Relaxed surfaces of Ir3Y4 (I4/mmm)

Miller indices refer to the conventional cell with roughly a = 3.5 Å, c = 25.7 Å. A slab's termination, or an adsorbate's site, needn't be the most stable one. Unless it was free, the lattice is the bulk crystal's, which may come from another functional.

A (001) slab (Ir3Y4), relaxed in r2SCAN:
7
Lattice="3.3869 0 0 0 3.3869 0 0 0 25.6294" pbc="T T F"
Y 0 0 7.683
Ir 1.693 1.693 9.227
Y 0 0 11.09
Ir 1.693 1.693 12.815
Y 0 0 14.54
Ir 1.693 1.693 16.402
Y 0 0 17.947
